Relaxed crystal structures

ScMgRuAu (F-43m), relaxed in r2SCAN:
{"group": "F-43m", "cell": {"a": 6.435}, "sites": [["Mg", "4a", 0, 0, 0], ["Sc", "4b", 0.5, 0.5, 0.5], ["Ru", "4c", 0.25, 0.25, 0.25], ["Au", "4d", 0.75, 0.75, 0.75]]}

VMnRuGe (F-43m), relaxed in r2SCAN:
{"group": "F-43m", "cell": {"a": 5.85}, "sites": [["Ge", "4a", 0, 0, 0], ["V", "4b", 0.5, 0.5, 0.5], ["Ru", "4c", 0.25, 0.25, 0.25], ["Mn", "4d", 0.75, 0.75, 0.75]]}

CrMnRuIn (F-43m), relaxed in r2SCAN:
{"group": "F-43m", "cell": {"a": 6.301}, "sites": [["In", "4a", 0, 0, 0], ["Mn", "4b", 0.5, 0.5, 0.5], ["Ru", "4c", 0.25, 0.25, 0.25], ["Cr", "4d", 0.75, 0.75, 0.75]]}

CrMnRuAl (F-43m), relaxed in r2SCAN:
{"group": "F-43m", "cell": {"a": 6.032}, "sites": [["Al", "4a", 0, 0, 0], ["Mn", "4b", 0.5, 0.5, 0.5], ["Ru", "4c", 0.25, 0.25, 0.25], ["Cr", "4d", 0.75, 0.75, 0.75]]}
